Relaxed structures from a DFT study of a Si dangling bond (backed by three Si, a model of the Pb1 centre) near the interface of Si4O5N2 on Si(001)

They can include metastable forms and reference structures, such as a clean host or a free molecule. Learned potentials proposed many of the starting structures, and made any amorphous part.

A reaction's end (H8N23O54Si154, net moment 1 μB), relaxed in r2SCAN:
239
Lattice="11.5491 0 0 0 11.5491 0 -0.5436 -0.5228 28.8671" pbc="T T T"
O 10.913 7.313 0.085
O 3.275 11.221 0.346
O 0.432 11.271 0.342
Si 10.323 11.401 0.521
Si 9.3 3.831 0.561
O 5.151 6.035 0.61
Si 4.939 11.239 0.641
Si 2.209 3.588 0.654
Si 4.645 7.559 0.701
Si 5.198 3.296 0.827
Si 9.479 7.442 0.987
Si 1.854 11.381 1.216
Si 2.388 7.698 1.298
Si 9.572 1.783 1.802
O 5.724 8.121 1.767
Si 1.771 5.554 2.018
Si 9.575 9.57 1.974
Si 5.48 1.464 2.122
Si 5.481 5.231 2.056
Si 9.385 5.512 2.214
Si 1.849 1.884 2.253
Si 5.605 9.687 2.301
Si 1.858 9.528 2.615
Si 7.588 1.729 3.249
Si 11.353 1.87 3.417
Si 7.404 5.619 3.42
Si 11.393 5.578 3.437
Si 7.662 9.666 3.429
Si 3.652 5.591 3.506
Si 3.716 1.746 3.642
Si 11.315 9.47 3.592
Si 3.804 9.593 3.83
Si 7.5 3.659 4.737
Si 7.516 7.615 4.73
Si 11.364 -0.07 4.824
Si 7.612 -0.037 4.838
Si 3.702 3.712 4.925
Si 11.38 3.717 4.867
Si 3.72 7.519 4.92
Si 11.353 7.497 4.856
Si 3.697 -0.056 5.102
Si 9.486 -0.078 6.232
Si 1.748 3.698 6.246
Si 5.653 3.7 6.226
Si 9.416 3.714 6.173
Si 1.743 7.545 6.213
Si 9.409 7.538 6.176
Si 5.666 7.563 6.218
Si 1.693 -0.105 6.267
Si 5.702 -0.088 6.265
Si 9.45 9.495 7.529
Si 1.737 1.795 7.622
Si 5.646 1.803 7.619
Si 9.462 1.821 7.597
Si 1.751 5.636 7.594
Si 5.659 5.636 7.578
Si 9.425 5.633 7.563
Si 1.72 9.487 7.553
Si 5.632 9.5 7.57
Si 3.691 1.769 8.933
Si 3.704 5.645 8.934
Si 11.362 5.64 8.943
Si 3.66 9.507 8.887
Si 7.547 9.505 8.932
Si 11.365 9.5 8.919
Si 7.549 1.787 8.972
Si 11.377 1.795 8.972
Si 7.542 5.639 8.973
Si 3.665 -0.154 10.295
Si -0.17 -0.146 10.326
Si 7.528 -0.142 10.337
Si -0.162 3.708 10.313
Si 3.691 3.69 10.278
Si 7.53 3.699 10.307
Si -0.168 7.599 10.285
Si 3.666 7.607 10.272
Si 7.539 7.595 10.298
Si 5.601 3.697 11.648
Si 9.448 3.656 11.637
Si 9.47 7.619 11.641
Si 5.589 7.67 11.622
Si 1.768 -0.158 11.696
Si 5.567 -0.148 11.673
Si 9.461 -0.141 11.695
Si 1.78 3.668 11.652
Si 1.752 7.571 11.665
Si 9.487 5.627 12.855
Si 5.54 5.707 12.861
Si 5.562 1.767 13.029
Si 1.759 5.599 12.972
Si 1.75 1.764 13.072
Si 9.446 1.771 13.071
Si 1.806 9.474 13.085
Si 5.617 9.536 13.12
Si 9.451 9.507 13.085
Si 7.519 5.782 14.054
Si -0.209 5.446 14.26
Si 3.695 5.683 14.32
Si 7.479 1.731 14.392
Si -0.149 9.429 14.406
Si -0.181 1.716 14.453
Si 3.676 1.819 14.451
Si 3.712 9.468 14.534
Si 7.556 9.634 14.524
Si 7.321 3.863 15.294
Si -0.125 7.374 15.533
Si 7.522 7.559 15.598
Si -0.187 -0.231 15.818
Si 3.736 -0.095 15.827
Si -0.264 3.62 15.846
Si 3.609 3.814 15.756
Si 3.727 7.484 15.88
Si 7.619 -0.01 16.066
Si 9.062 3.859 16.75
Si 5.618 4.451 16.809
Si 9.482 7.092 16.769
Si 5.769 6.803 16.947
Si 1.681 6.881 16.93
Si 1.745 0.18 17.03
H 1.727 1.678 17.061
Si 1.7 4.378 17.07
Si 5.579 -0.042 17.321
N 9.275 5.435 17.403
Si 9.675 -0.037 17.479
O 8.302 2.771 17.8
O 1.361 7.845 18.235
O 5.361 10.112 18.228
N 5.648 1.343 18.446
O 6.033 3.958 18.361
N 9.768 7.633 18.418
O 10.233 1.121 18.54
O 6.256 6.982 18.513
O 9.47 10.238 18.473
Si 6.896 2.605 18.618
O 1.982 3.713 18.56
Si 9.69 6.003 18.935
Si 1.838 -0.056 19.36
O 11.122 5.428 19.441
Si 9.378 8.934 19.42
N 3.552 -0.108 19.632
O 3.405 8.663 19.58
Si 4.419 9.935 19.563
Si 1.795 8.371 19.69
Si 4.535 1.315 19.801
Si 7.122 7.057 19.878
Si 10.86 1.324 20.038
N 1.038 1.485 19.961
Si 1.918 3.033 20.032
N 7.791 8.657 20.015
O 7.394 2.323 20.127
N 8.466 5.91 20.109
N 1.173 9.987 20.056
N 3.477 2.52 20.584
O 1.338 7.095 20.682
O 7.55 -0.306 20.805
Si 0.433 5.689 20.796
O 10.357 9.023 20.77
O 5.403 9.695 20.828
O 10.591 -0.004 20.916
O 10.14 2.501 20.904
H 6.144 6.827 20.942
O 1.316 4.289 20.978
Si 7.009 9.74 21.065
Si 7.038 1.178 21.241
Si -0.118 10.193 21.171
N 5.359 1.148 21.36
Si 8.992 5.624 21.706
N 10.724 5.842 22
H 2.885 0.518 22.1
Si 3.869 1.603 22.08
O 8.602 4.145 22.232
Si 9.239 2.662 22.265
O 7.991 1.635 22.467
O 8.105 6.68 22.562
O 7.322 9.27 22.604
O 0.528 10.374 22.664
Si 7.238 7.814 23.304
O 5.653 7.413 23.353
O 10.161 2.443 23.57
H 1.248 4.736 23.647
O 3.939 2.035 23.658
Si 10.934 6.149 23.673
O 10.784 7.745 23.986
Si 0.996 10.89 24.147
H 7.021 4.39 24.29
N 0.839 5.436 24.253
O 3.238 8.073 24.273
O 2.509 -0.09 24.378
O 9.648 5.536 24.468
O 0.048 0.547 24.635
Si 4.714 7.493 24.663
Si 3.579 1.021 24.917
Si 10.475 1.661 24.943
N 7.832 7.744 24.914
N 7.077 4.946 25.132
N 0.86 9.459 25.09
Si 8.354 6.07 25.289
Si 10.875 8.737 25.268
O 4.912 0.244 25.419
O 4.578 6.015 25.354
Si 2.195 8.487 25.45
O 9.778 9.908 25.401
O 9.204 0.911 25.615
N 5.367 8.597 25.815
Si 1.334 5.496 25.894
O 11 2.773 25.981
Si 7.052 8.817 26.035
N 7.271 10.538 26.048
O 3.028 1.92 26.146
Si 5.713 5.13 26.149
O 1.807 7.044 26.138
O 2.469 4.44 26.345
Si 8.905 11 26.25
O 10.838 7.851 26.623
O 2.937 9.344 26.599
Si 5.92 -0.097 26.662
N 5.092 3.656 26.774
N 8.817 6.105 26.922
Si 3.401 3.271 27.001
N 0.009 5.245 26.976
Si 4.434 9.085 27.154
O 6.469 1.28 27.314
Si -0.39 3.601 27.349
O 6.257 6.028 27.403
Si 10.402 6.456 27.354
O 7.438 8.354 27.55
H 1.373 7.445 27.73
O 9.286 10.966 27.831
Si 6.077 2.748 27.927
Si 7.6 6.767 27.948
N 5.064 10.515 27.875
O 0.737 2.837 28.197
O 4.248 7.871 28.2
O 9.9 3.619 28.322
O 7.448 3.435 28.44
H 1.826 8.827 28.43
N 1.261 7.989 28.595
N 3.196 3.01 28.719
H 0.289 8.28 28.664

A reaction's end (H8N23O54Si154, net moment 1 μB), relaxed in r2SCAN:
239
Lattice="11.5491 0 0 0 11.5491 0 -0.5436 -0.5228 28.8671" pbc="T T T"
O 10.874 7.271 0.137
O 0.259 11.329 0.345
Si 4.567 11.443 0.313
Si 10.172 11.412 0.542
Si 9.278 3.829 0.581
Si 2.2 3.634 0.686
O 5.301 6.173 0.745
Si 4.717 7.687 0.7
Si 5.202 3.279 0.865
Si 9.44 7.435 0.996
H 4.39 10.116 0.959
Si 1.739 11.49 1.055
Si 2.412 7.775 1.174
O 5.829 8.449 1.621
Si 9.504 1.787 1.846
Si 1.816 5.625 2.014
Si 9.574 9.545 2.016
Si 5.418 1.302 2.061
Si 5.51 5.248 2.107
Si 9.379 5.511 2.238
Si 1.776 1.901 2.26
Si 1.934 9.613 2.481
Si 5.74 9.777 2.591
Si 7.526 1.666 3.264
Si 11.308 1.882 3.446
Si 11.423 5.582 3.425
Si 3.654 5.565 3.525
Si 7.427 5.574 3.484
Si 11.405 9.498 3.539
Si 3.677 1.689 3.605
Si 7.787 9.566 3.606
Si 3.778 9.578 3.854
Si 11.363 -0.075 4.823
Si 7.495 3.601 4.763
Si 7.564 7.533 4.83
Si 11.39 7.515 4.821
Si 7.625 -0.063 4.895
Si 3.71 3.662 4.903
Si 11.371 3.731 4.877
Si 3.719 7.494 4.923
Si 3.686 -0.072 5.12
Si 1.755 3.672 6.237
Si 5.642 3.664 6.235
Si 9.42 3.695 6.194
Si 1.75 7.523 6.219
Si 5.66 7.543 6.239
Si 9.477 7.51 6.211
Si 1.683 -0.112 6.279
Si 5.694 -0.105 6.285
Si 9.508 -0.08 6.265
Si 9.465 9.48 7.55
Si 1.737 1.783 7.635
Si 5.649 1.782 7.643
Si 9.483 1.812 7.63
Si 1.76 5.61 7.598
Si 5.657 5.61 7.589
Si 9.452 5.608 7.595
Si 1.72 9.473 7.558
Si 5.631 9.482 7.588
Si 3.691 1.755 8.948
Si 3.706 5.623 8.945
Si 3.657 9.493 8.896
Si 7.553 9.489 8.941
Si 11.376 9.483 8.937
Si -0.156 1.784 9.002
Si 7.557 1.774 8.988
Si -0.166 5.608 8.968
Si 7.549 5.626 8.98
Si -0.159 -0.164 10.342
Si 3.667 -0.169 10.306
Si 7.535 -0.157 10.347
Si -0.15 3.689 10.345
Si 3.693 3.673 10.293
Si 7.537 3.689 10.318
Si -0.16 7.578 10.296
Si 3.667 7.592 10.276
Si 7.54 7.581 10.306
Si 9.473 7.602 11.649
Si 5.589 7.659 11.631
Si 1.776 -0.173 11.714
Si 5.572 -0.161 11.682
Si 9.467 -0.156 11.706
Si 9.451 3.643 11.652
Si 1.79 3.653 11.677
Si 5.606 3.685 11.658
Si 1.757 7.556 11.679
Si 9.487 5.614 12.867
Si 5.54 5.696 12.87
Si 5.567 1.754 13.039
Si 1.763 5.586 12.99
Si 1.756 1.748 13.091
Si 9.449 1.756 13.082
Si 1.811 9.46 13.101
Si 5.618 9.523 13.129
Si 9.455 9.492 13.093
Si 7.519 5.772 14.061
Si -0.209 5.435 14.269
Si 3.699 5.672 14.332
Si 7.482 1.719 14.401
Si -0.147 9.418 14.415
Si -0.179 1.703 14.463
Si 3.682 1.807 14.463
Si 3.717 9.457 14.547
Si 7.558 9.624 14.529
Si 7.321 3.853 15.301
Si -0.125 7.363 15.54
Si 7.523 7.549 15.602
Si -0.186 -0.243 15.829
Si 3.737 -0.106 15.839
Si 3.61 3.804 15.766
Si -0.268 3.608 15.852
Si 3.729 7.473 15.891
Si 7.618 -0.019 16.076
Si 9.06 3.853 16.759
Si 5.618 4.441 16.818
Si 9.482 7.085 16.777
Si 1.679 6.874 16.941
Si 1.746 0.17 17.04
Si 5.771 6.794 16.954
H 1.731 1.669 17.055
Si 1.696 4.367 17.075
Si 5.577 -0.05 17.334
N 9.281 5.428 17.405
Si 9.673 -0.044 17.489
O 8.297 2.763 17.802
O 1.357 7.836 18.241
O 5.356 10.101 18.233
O 6.033 3.95 18.367
N 9.764 7.629 18.42
O 10.229 1.123 18.538
N 5.645 1.336 18.452
O 6.262 6.974 18.513
O 9.461 10.231 18.476
Si 6.895 2.596 18.628
O 1.97 3.7 18.559
Si 9.692 5.998 18.941
Si 1.834 -0.063 19.373
O 11.125 5.428 19.447
Si 9.371 8.927 19.428
N 3.55 -0.115 19.633
O 3.399 8.656 19.579
Si 4.414 9.927 19.57
Si 1.79 8.363 19.699
Si 4.529 1.31 19.81
Si 7.122 7.046 19.886
Si 10.85 1.318 20.044
N 1.029 1.476 19.965
Si 1.907 3.026 20.035
N 7.784 8.65 20.02
O 7.397 2.309 20.132
N 8.465 5.899 20.106
N 1.167 9.98 20.057
N 3.468 2.517 20.576
O 1.335 7.088 20.688
O 7.535 -0.313 20.812
Si 0.428 5.684 20.812
O 10.354 9.012 20.771
O 5.395 9.687 20.833
O 10.568 -0.019 20.896
O 10.139 2.49 20.921
H 6.133 6.81 20.936
O 1.307 4.279 20.978
Si 7.001 9.73 21.076
Si -0.127 10.19 21.173
Si 7.031 1.172 21.253
N 5.351 1.16 21.37
Si 8.99 5.616 21.709
N 10.718 5.836 22.008
H 2.894 0.512 22.098
Si 3.854 1.619 22.082
O 8.588 4.136 22.222
Si 9.232 2.659 22.281
O 7.987 1.626 22.476
O 8.102 6.684 22.538
O 7.311 9.259 22.609
O 0.517 10.402 22.654
O 5.649 7.376 23.321
Si 7.229 7.795 23.301
O 3.871 2.093 23.645
O 10.139 2.456 23.597
H 1.111 4.581 23.708
Si 10.92 6.125 23.694
O 10.779 7.715 24.034
O 3.223 8.052 24.215
Si 0.969 10.903 24.152
H 7.032 4.38 24.304
N 0.809 5.376 24.257
O 2.469 -0.045 24.372
O 9.615 5.509 24.452
O 0.003 0.545 24.64
Si 4.695 7.474 24.622
Si 3.543 1.062 24.904
N 7.827 7.729 24.905
Si 10.445 1.663 24.97
N 7.078 4.932 25.149
N 0.839 9.462 25.062
O 4.91 0.299 25.321
O 4.574 6.002 25.334
Si 8.353 6.061 25.309
Si 10.865 8.737 25.302
Si 2.173 8.472 25.396
O 9.76 9.909 25.442
O 9.17 0.914 25.633
N 5.357 8.592 25.75
Si 1.31 5.488 25.899
O 10.979 2.76 26.018
O 1.767 7.035 26.049
Si 7.029 8.811 26.003
N 7.228 10.537 25.999
Si 5.703 5.131 26.149
O 3.031 1.929 26.173
Si 8.852 11 26.256
O 2.453 4.444 26.368
O 2.933 9.329 26.517
Si 5.877 -0.085 26.581
O 10.829 7.881 26.668
N 5.076 3.668 26.8
N 8.833 6.127 26.936
Si 3.386 3.286 27.032
N -0.011 5.244 26.988
Si 4.404 9.049 27.088
O 6.416 1.275 27.287
Si -0.4 3.609 27.375
O 6.267 6.018 27.396
Si 10.424 6.483 27.402
O 7.409 8.367 27.526
H 1.527 7.601 27.705
N 4.96 10.548 27.757
Si 6.058 2.74 27.93
Si 7.592 6.785 27.937
O 9.124 10.982 27.861
O 4.31 7.793 28.088
O 0.747 2.864 28.219
O 7.44 3.407 28.445
O 9.902 3.595 28.371
N 1.308 7.982 28.608
H 0.4 8.413 28.604
O 2.429 -0.329 28.841
N 3.201 3.051 28.763

A reaction's end (H8N23O54Si154, net moment 1 μB), relaxed in r2SCAN:
239
Lattice="11.5491 0 0 0 11.5491 0 -0.5436 -0.5228 28.8671" pbc="T T T"
O 10.912 7.311 0.085
O 3.275 11.22 0.345
O 0.431 11.271 0.341
Si 10.323 11.401 0.52
Si 9.3 3.831 0.561
O 5.151 6.035 0.61
Si 4.939 11.238 0.641
Si 2.209 3.587 0.654
Si 4.644 7.558 0.701
Si 5.198 3.296 0.827
Si 9.477 7.441 0.986
Si 1.854 11.38 1.215
Si 2.388 7.697 1.298
Si 9.572 1.782 1.802
O 5.725 8.121 1.766
Si 1.771 5.553 2.018
Si 9.575 9.569 1.974
Si 5.48 1.463 2.121
Si 5.481 5.231 2.056
Si 9.385 5.511 2.214
Si 1.849 1.883 2.253
Si 5.605 9.687 2.301
Si 1.858 9.528 2.615
Si 7.588 1.729 3.249
Si 11.353 1.869 3.417
Si 7.403 5.619 3.42
Si 11.392 5.577 3.437
Si 7.662 9.666 3.429
Si 3.651 5.591 3.506
Si 3.716 1.745 3.642
Si 11.315 9.47 3.591
Si 3.803 9.592 3.83
Si 7.501 3.659 4.737
Si 7.516 7.615 4.73
Si 11.365 -0.071 4.824
Si 7.612 -0.037 4.838
Si 3.703 3.711 4.925
Si 11.38 3.716 4.867
Si 3.72 7.519 4.92
Si 11.353 7.497 4.855
Si 3.697 -0.057 5.101
Si 9.487 -0.079 6.232
Si 1.748 3.697 6.246
Si 5.653 3.7 6.226
Si 9.416 3.714 6.173
Si 1.743 7.545 6.213
Si 9.41 7.538 6.176
Si 5.666 7.563 6.219
Si 1.694 -0.105 6.267
Si 5.703 -0.088 6.265
Si 9.45 9.495 7.529
Si 1.738 1.795 7.622
Si 5.647 1.803 7.619
Si 9.463 1.82 7.597
Si 1.752 5.636 7.594
Si 5.659 5.636 7.578
Si 9.426 5.633 7.564
Si 1.721 9.487 7.553
Si 5.632 9.5 7.57
Si 3.691 1.77 8.933
Si 3.704 5.645 8.934
Si 11.363 5.64 8.943
Si 3.66 9.507 8.888
Si 7.548 9.505 8.932
Si 11.365 9.5 8.919
Si 7.549 1.787 8.972
Si 11.378 1.795 8.973
Si 7.543 5.639 8.974
Si 3.666 -0.153 10.295
Si -0.169 -0.146 10.326
Si 7.529 -0.142 10.337
Si -0.162 3.708 10.314
Si 3.692 3.69 10.278
Si 7.531 3.699 10.307
Si -0.168 7.599 10.285
Si 3.666 7.607 10.272
Si 7.539 7.596 10.298
Si 5.602 3.697 11.648
Si 9.449 3.656 11.637
Si 9.47 7.62 11.642
Si 5.589 7.671 11.623
Si 1.769 -0.157 11.696
Si 5.568 -0.147 11.673
Si 9.462 -0.14 11.696
Si 1.78 3.668 11.652
Si 1.753 7.572 11.665
Si 9.488 5.627 12.855
Si 5.54 5.707 12.861
Si 5.563 1.767 13.029
Si 1.76 5.599 12.973
Si 1.751 1.764 13.073
Si 9.447 1.771 13.071
Si 1.806 9.475 13.085
Si 5.618 9.536 13.12
Si 9.452 9.507 13.085
Si 7.52 5.782 14.054
Si -0.209 5.447 14.261
Si 3.695 5.683 14.32
Si 7.48 1.731 14.392
Si -0.148 9.43 14.406
Si -0.18 1.717 14.453
Si 3.677 1.82 14.451
Si 3.713 9.469 14.535
Si 7.557 9.635 14.524
Si 7.322 3.864 15.295
Si -0.125 7.374 15.533
Si 7.522 7.559 15.598
Si -0.187 -0.23 15.819
Si 3.737 -0.095 15.828
Si -0.264 3.62 15.846
Si 3.61 3.815 15.757
Si 3.728 7.484 15.88
Si 7.619 -0.009 16.067
Si 9.062 3.86 16.75
Si 5.619 4.452 16.809
Si 9.482 7.093 16.769
Si 5.769 6.803 16.947
Si 1.681 6.882 16.931
Si 1.746 0.181 17.031
H 1.728 1.679 17.061
Si 1.701 4.378 17.071
Si 5.58 -0.041 17.321
N 9.275 5.436 17.403
Si 9.675 -0.036 17.479
O 8.302 2.772 17.8
O 1.361 7.846 18.236
O 5.361 10.113 18.229
N 5.649 1.344 18.447
O 6.034 3.959 18.361
N 9.768 7.634 18.418
O 10.233 1.121 18.541
O 6.256 6.983 18.513
O 9.469 10.239 18.473
Si 6.897 2.606 18.619
O 1.982 3.713 18.56
Si 9.69 6.004 18.935
Si 1.838 -0.056 19.361
O 11.122 5.429 19.442
Si 9.378 8.934 19.42
N 3.552 -0.108 19.632
O 3.405 8.664 19.581
Si 4.42 9.935 19.564
Si 1.795 8.372 19.69
Si 4.535 1.316 19.802
Si 7.122 7.058 19.878
Si 10.86 1.324 20.039
N 1.038 1.485 19.961
Si 1.918 3.034 20.032
N 7.791 8.658 20.015
O 7.394 2.323 20.128
N 8.466 5.91 20.109
N 1.174 9.988 20.057
N 3.477 2.52 20.585
O 1.338 7.095 20.682
O 7.55 -0.306 20.805
Si 0.433 5.69 20.797
O 10.356 9.023 20.77
O 5.403 9.696 20.829
O 10.591 -0.003 20.917
O 10.14 2.502 20.904
H 6.143 6.827 20.941
O 1.315 4.29 20.979
Si 7.009 9.74 21.065
Si 7.038 1.178 21.241
Si -0.118 10.194 21.172
N 5.359 1.148 21.36
Si 8.992 5.625 21.706
N 10.724 5.842 21.999
H 2.885 0.518 22.1
Si 3.869 1.604 22.08
O 8.602 4.145 22.233
Si 9.239 2.663 22.265
O 7.991 1.636 22.467
O 8.104 6.68 22.562
O 7.321 9.27 22.604
O 0.526 10.374 22.665
Si 7.237 7.814 23.303
O 5.652 7.413 23.353
O 10.161 2.443 23.57
H 1.246 4.734 23.647
O 3.938 2.034 23.658
Si 10.934 6.149 23.673
O 10.784 7.745 23.987
Si 0.995 10.89 24.148
H 7.019 4.391 24.287
N 0.838 5.436 24.252
O 3.237 8.073 24.273
O 2.508 -0.09 24.378
O 9.647 5.536 24.467
O 0.047 0.547 24.635
Si 4.713 7.492 24.662
Si 3.579 1.02 24.917
Si 10.474 1.66 24.943
N 7.831 7.743 24.914
N 7.077 4.945 25.131
N 0.859 9.459 25.091
Si 8.353 6.07 25.288
Si 10.874 8.736 25.269
O 4.911 0.243 25.418
O 4.577 6.014 25.353
Si 2.194 8.486 25.45
O 9.777 9.907 25.401
O 9.202 0.91 25.614
N 5.366 8.596 25.814
Si 1.334 5.495 25.893
O 10.998 2.772 25.982
Si 7.051 8.816 26.034
N 7.27 10.537 26.047
O 3.028 1.919 26.146
Si 5.712 5.13 26.148
O 1.806 7.043 26.137
Si 8.904 10.999 26.25
O 2.468 4.438 26.344
O 10.837 7.851 26.623
O 2.937 9.343 26.599
Si 5.919 -0.098 26.662
N 5.091 3.655 26.774
N 8.817 6.104 26.921
Si 3.4 3.269 27.001
N 0.009 5.244 26.976
Si 4.433 9.084 27.154
O 6.468 1.279 27.313
Si -0.39 3.6 27.349
O 6.257 6.027 27.403
Si 10.402 6.455 27.354
O 7.437 8.354 27.549
H 1.374 7.443 27.731
O 9.285 10.966 27.831
Si 6.076 2.748 27.926
Si 7.6 6.767 27.947
N 5.064 10.514 27.875
O 0.738 2.835 28.197
O 4.248 7.87 28.2
O 9.9 3.619 28.324
O 7.448 3.434 28.438
H 1.827 8.825 28.429
N 1.261 7.988 28.595
N 3.196 3.009 28.719
H 0.289 8.279 28.663

A reaction's end (H8N23O54Si154, net moment 1 μB), relaxed in r2SCAN:
239
Lattice="11.5491 0 0 0 11.5491 0 -0.5436 -0.5228 28.8671" pbc="T T T"
O 10.879 7.279 0.131
O 0.384 11.375 0.288
O 3.314 11.351 0.314
Si 10.283 11.439 0.501
Si 2.2 3.591 0.642
Si 9.299 3.853 0.569
O 5.163 6.048 0.602
Si 4.958 11.269 0.619
Si 4.599 7.561 0.671
Si 5.206 3.308 0.822
Si 9.447 7.44 0.996
Si 1.849 11.495 1.033
Si 2.327 7.673 1.173
Si 9.555 1.802 1.816
O 5.644 8.123 1.785
Si 5.47 5.25 2.047
Si 1.761 5.542 1.972
Si 9.567 9.579 1.954
H 1.81 10.386 2.034
Si 5.493 1.475 2.124
Si 1.841 1.894 2.231
Si 9.366 5.519 2.237
Si 5.584 9.699 2.277
Si 1.878 8.922 3.031
Si 7.583 1.73 3.272
Si 11.354 1.869 3.41
Si 7.383 5.614 3.431
Si 11.4 5.568 3.425
Si 7.648 9.66 3.406
Si 3.626 5.584 3.482
Si 3.705 1.741 3.621
Si 11.265 9.451 3.603
Si 3.863 9.614 3.861
Si 7.494 3.658 4.746
Si 7.496 7.613 4.724
Si 7.599 -0.054 4.831
Si 11.363 -0.077 4.803
Si 3.696 3.71 4.903
Si 11.375 3.714 4.862
Si 3.697 7.509 4.898
Si 11.326 7.475 4.862
Si 3.68 -0.039 5.102
Si 9.483 -0.093 6.216
Si 1.747 3.692 6.238
Si 5.638 3.681 6.221
Si 9.413 3.702 6.175
Si 1.729 7.53 6.197
Si 5.649 7.533 6.212
Si 9.378 7.512 6.181
Si 1.678 -0.113 6.263
Si 5.69 -0.097 6.258
Si 1.712 9.471 7.543
Si 9.441 9.479 7.522
Si 1.728 1.788 7.616
Si 5.642 1.789 7.62
Si 9.455 1.803 7.592
Si 1.747 5.63 7.598
Si 5.662 5.617 7.582
Si 9.406 5.615 7.575
Si 5.621 9.48 7.557
Si 3.683 1.758 8.929
Si 3.703 5.629 8.93
Si 11.354 5.627 8.94
Si 3.652 9.497 8.876
Si 7.537 9.493 8.92
Si 11.358 9.488 8.91
Si 7.545 1.775 8.973
Si 11.371 1.786 8.969
Si 7.533 5.614 8.988
Si -0.173 -0.158 10.318
Si 3.661 -0.166 10.288
Si 7.524 -0.157 10.332
Si -0.172 3.697 10.311
Si 3.689 3.677 10.276
Si 7.527 3.68 10.319
Si -0.171 7.589 10.278
Si 3.664 7.598 10.26
Si 7.534 7.585 10.291
Si 9.446 3.644 11.643
Si 1.775 3.66 11.649
Si 9.466 7.609 11.637
Si 5.585 7.663 11.619
Si 1.766 -0.168 11.693
Si 5.564 -0.157 11.672
Si 9.458 -0.152 11.691
Si 5.595 3.683 11.653
Si 1.751 7.562 11.66
Si 9.485 5.619 12.855
Si 5.537 5.699 12.86
Si 5.56 1.756 13.033
Si 1.758 5.591 12.97
Si 1.748 1.756 13.069
Si 9.447 1.758 13.072
Si 1.806 9.465 13.084
Si 5.616 9.526 13.119
Si 9.451 9.497 13.082
Si 7.518 5.777 14.051
Si -0.21 5.441 14.259
Si 3.694 5.677 14.319
Si 7.48 1.724 14.392
Si -0.149 9.422 14.404
Si -0.18 1.708 14.453
Si 3.672 1.812 14.451
Si 3.713 9.462 14.535
Si 7.557 9.628 14.521
Si 7.327 3.859 15.293
Si -0.122 7.368 15.534
Si 7.527 7.553 15.597
Si -0.181 -0.239 15.818
Si 3.736 -0.101 15.829
Si -0.263 3.614 15.844
Si 3.61 3.81 15.756
Si 3.731 7.478 15.882
Si 7.621 -0.014 16.066
Si 9.066 3.859 16.753
Si 5.621 4.447 16.807
Si 9.487 7.088 16.776
Si 1.683 6.882 16.937
Si 1.748 0.172 17.036
Si 5.777 6.8 16.952
H 1.731 1.671 17.052
Si 1.702 4.374 17.073
Si 5.582 -0.043 17.322
N 9.286 5.431 17.411
Si 9.681 -0.04 17.48
O 8.304 2.765 17.792
O 1.365 7.848 18.239
O 5.363 10.109 18.224
N 5.652 1.343 18.442
O 6.038 3.955 18.357
N 9.774 7.634 18.419
O 10.244 1.123 18.53
O 6.274 6.974 18.513
O 9.473 10.237 18.47
Si 6.901 2.602 18.616
O 1.983 3.71 18.559
Si 9.701 6.005 18.945
Si 1.843 -0.056 19.37
Si 9.384 8.935 19.425
O 11.133 5.436 19.454
N 3.559 -0.106 19.628
O 3.411 8.665 19.577
Si 4.426 9.936 19.564
Si 1.802 8.374 19.697
Si 4.54 1.317 19.802
Si 7.133 7.057 19.886
Si 10.865 1.327 20.034
N 1.044 1.486 19.961
Si 1.923 3.035 20.036
N 7.796 8.66 20.015
O 7.402 2.322 20.122
N 8.481 5.916 20.119
N 1.181 9.99 20.066
N 3.484 2.523 20.58
O 1.351 7.098 20.687
O 7.556 -0.303 20.804
Si 0.442 5.695 20.813
O 10.364 9.026 20.77
O 5.41 9.699 20.826
O 10.589 -0.003 20.903
O 10.144 2.507 20.893
H 6.146 6.826 20.941
O 1.325 4.292 20.98
Si 7.016 9.742 21.07
Si 7.047 1.181 21.241
Si -0.115 10.2 21.18
N 5.367 1.155 21.358
Si 9.009 5.637 21.723
N 10.743 5.856 22.02
H 2.899 0.522 22.098
Si 3.878 1.612 22.082
O 8.615 4.153 22.23
Si 9.251 2.671 22.261
O 8.002 1.644 22.462
O 8.108 6.693 22.558
O 7.329 9.276 22.605
O 0.521 10.4 22.671
Si 7.24 7.82 23.312
O 5.654 7.427 23.353
O 10.179 2.45 23.558
O 3.942 2.055 23.652
H 1.282 4.774 23.711
Si 10.952 6.167 23.702
O 10.783 7.76 24.019
Si 0.993 10.909 24.161
H 7.052 4.392 24.302
N 0.858 5.48 24.3
O 3.233 8.082 24.283
O 2.503 -0.058 24.37
O 9.652 5.542 24.465
O 0.047 0.567 24.655
Si 4.711 7.506 24.664
Si 3.573 1.047 24.917
Si 10.471 1.681 24.944
N 7.838 7.751 24.917
N 7.095 4.953 25.141
N 0.864 9.481 25.098
O 4.588 6.02 25.341
Si 8.371 6.081 25.304
Si 10.884 8.755 25.302
O 4.906 0.272 25.418
O 9.784 9.928 25.418
Si 2.203 8.516 25.475
O 9.188 0.931 25.591
N 5.372 8.605 25.814
O 10.965 2.803 25.985
Si 1.351 5.559 25.952
Si 7.052 8.827 26.031
N 7.263 10.55 26.019
O 3.021 1.957 26.137
Si 5.72 5.143 26.143
O 1.82 7.098 26.192
Si 8.889 11.022 26.233
O 2.481 4.483 26.382
Si 5.923 -0.081 26.649
O 2.967 9.41 26.574
O 10.839 7.885 26.661
N 5.097 3.671 26.777
N 8.839 6.128 26.935
Si 3.402 3.296 27.009
N 0.014 5.264 27.004
Si 4.435 9.103 27.152
O 6.477 1.295 27.304
Si -0.388 3.623 27.355
O 6.266 6.042 27.393
Si 10.428 6.489 27.397
O 7.447 8.374 27.548
O 9.22 11.018 27.827
Si 6.084 2.761 27.918
Si 7.603 6.784 27.94
H 1.469 8.004 27.868
N 5.091 10.53 27.871
O 0.745 2.826 28.174
O 4.284 7.886 28.192
O 7.456 3.444 28.439
O 9.923 3.626 28.361
N 3.2 3.01 28.725
N 1.19 8.199 28.816
H 0.205 8.406 28.836
